Relaxed structures: In0.125Ga0.875As0.875P0.125/In0.0625Ga0.9375As0.4375P0.5625 on In0.0625Al0.9375As(001)

Each layer is strained to the substrate's lattice, and an alloy is one quasirandom cell.

Bulk In0.125Ga0.875As0.875P0.125, strained in its (001) plane (14 As, 14 Ga, 2 In and 2 P atoms), relaxed in r2SCAN+rVV10:
32
Lattice="8.0497 0 0 0 8.0497 0 0 0 11.3316" pbc="T T T"
Ga 4.056 0.031 0.691
Ga 4.044 3.998 0.695
Ga 8.035 4.041 0.726
In 8.034 8.03 0.719
As 2.02 4.019 2.112
As 6.032 4.035 2.138
As 2.115 0.008 2.194
As 5.944 0 2.219
Ga 2.027 2.037 3.575
Ga 6.022 2.033 3.569
Ga 2.036 6.014 3.562
Ga 6.015 6.024 3.555
As 8.029 6.029 4.946
As 4.031 2.032 4.994
As 8.041 2.02 4.97
As 4.045 6.014 4.971
Ga 4.083 4.036 6.389
Ga 7.983 4.032 6.393
Ga 4.041 8.033 6.355
Ga 8.027 8.041 6.362
As 2.025 4.102 7.691
As 2.015 7.968 7.72
As 6.026 0.008 7.804
P 6.011 4.017 7.779
Ga 6.019 5.977 9.145
In 2.074 2.027 9.223
Ga 5.976 2.073 9.19
Ga 2.033 6.015 9.175
As 8.045 5.938 10.525
As 7.948 2.111 10.607
As 4.034 6.032 10.612
P 4.129 2.02 10.696

Bulk In0.0625Ga0.9375As0.4375P0.5625, strained in its (001) plane (7 As, 15 Ga, 1 In and 9 P atoms), relaxed in r2SCAN+rVV10:
32
Lattice="8.0497 0 0 0 8.0497 0 0 0 10.8654" pbc="T T T"
Ga 4.087 0.041 0.643
Ga 7.993 8.041 0.6
Ga 4.045 3.995 0.696
Ga 8.034 4.037 0.654
P 2.002 4.099 1.928
As 2.003 7.973 1.931
P 6.054 0.016 2.011
P 6.053 4.011 2.013
Ga 2.01 5.983 3.338
Ga 6.041 6.029 3.313
Ga 6.089 2.023 3.363
In 1.966 2.058 3.396
As 4.031 6.013 4.74
As 8.044 6.017 4.743
As 4.125 2.029 4.82
P 7.948 2.033 4.823
Ga 8.03 0.036 6.093
Ga 4.037 8.032 6.139
Ga 4.044 4.035 6.215
Ga 8.023 3.989 6.172
As 1.995 0.014 7.498
P 1.996 4.011 7.495
P 6.049 4.023 7.516
As 6.05 8.048 7.523
Ga 1.958 5.989 8.84
Ga 6.09 5.981 8.833
Ga 2.01 2.061 8.886
Ga 6.039 2.067 8.879
P 4.033 2.039 10.198
P 8.042 2.035 10.197
As 4.046 6.021 10.173
P 8.029 6.016 10.178

A superlattice of the two layers (33 As, 43 Ga, 5 In and 15 P atoms), relaxed in r2SCAN:
96
Lattice="8.0497 0 0 0 8.0497 0 0 0 33.2955" pbc="T T T"
In 8.04 0.014 0.721
Ga 8.01 4.006 0.722
Ga 4.047 4.037 0.767
Ga 4.033 8.03 0.77
As 1.994 4.015 2.131
As 6.042 4.033 2.179
As 2.089 8.047 2.242
As 5.958 8.039 2.244
Ga 2.024 2.039 3.599
Ga 6.022 2.023 3.593
Ga 2.011 6 3.593
Ga 6.035 6.023 3.589
As 4.03 2.029 5.011
As 8.041 2.017 4.994
As 4.042 6.008 4.977
As 8.028 6.024 4.991
Ga 4.084 4.035 6.404
Ga 7.985 4.024 6.419
Ga 4.039 8.026 6.363
Ga 8.029 8.042 6.384
As 2.029 4.099 7.708
As 2.019 7.964 7.732
As 6.024 0.007 7.814
P 6.012 4.013 7.792
Ga 6.022 5.975 9.149
In 2.077 2.02 9.232
Ga 5.978 2.071 9.196
Ga 2.038 6.015 9.184
As 8.048 5.938 10.527
As 7.95 2.108 10.613
As 4.039 6.033 10.614
P 4.133 2.019 10.694
Ga 4.069 0.035 12.017
Ga 4.045 3.995 12.018
Ga 8.045 4.041 12.056
In 8.033 8.026 12.055
As 2.032 4.019 13.443
As 6.032 4.036 13.448
As 2.128 0.012 13.506
As 5.943 0.003 13.558
Ga 2.038 2.028 14.894
Ga 6.024 2.051 14.89
Ga 2.059 6.029 14.877
Ga 6.006 6.011 14.872
As 8.037 6.037 16.221
As -0.001 2.027 16.273
As 4.037 2.043 16.319
As 4.052 6.015 16.309
Ga 7.991 8.035 17.638
Ga 4.046 4.036 17.734
Ga 8.037 4.056 17.667
Ga 4.093 8.048 17.677
P 6.055 0.008 19.044
P 6.06 4.025 19.034
P 1.998 4.114 18.952
As 2.005 7.966 18.96
Ga 6.046 6.029 20.347
Ga 6.086 2.028 20.376
In 1.971 2.061 20.407
Ga 2.006 5.985 20.371
As 4.125 2.034 21.834
P 7.949 2.035 21.829
As 4.031 6.011 21.762
As 8.044 6.018 21.771
Ga 8.029 0.043 23.104
Ga 4.038 8.035 23.149
Ga 4.043 4.035 23.232
Ga 8.021 3.985 23.183
As 1.992 0.017 24.501
As 6.051 0.002 24.528
P 1.993 4.009 24.504
P 6.049 4.021 24.526
Ga 1.954 5.992 25.838
Ga 6.091 5.984 25.834
Ga 2.005 2.06 25.889
Ga 6.041 2.066 25.884
P 4.031 2.034 27.186
P 8.041 2.036 27.202
As 4.042 6.029 27.161
P 8.028 6.018 27.18
Ga 4.083 0.045 28.501
Ga 4.042 3.995 28.527
Ga 8.03 4.039 28.521
Ga 7.991 8.041 28.465
P 2.019 4.097 29.769
As 2.002 7.978 29.793
P 6.048 0.019 29.867
P 6.026 4.013 29.855
Ga 6.064 2.032 31.21
Ga 2.031 5.975 31.177
Ga 6.019 6.026 31.155
In 1.977 2.067 31.252
As 8.044 5.941 32.526
P 7.936 2.112 32.632
As 4.03 6.03 32.617
As 4.122 2.01 32.704
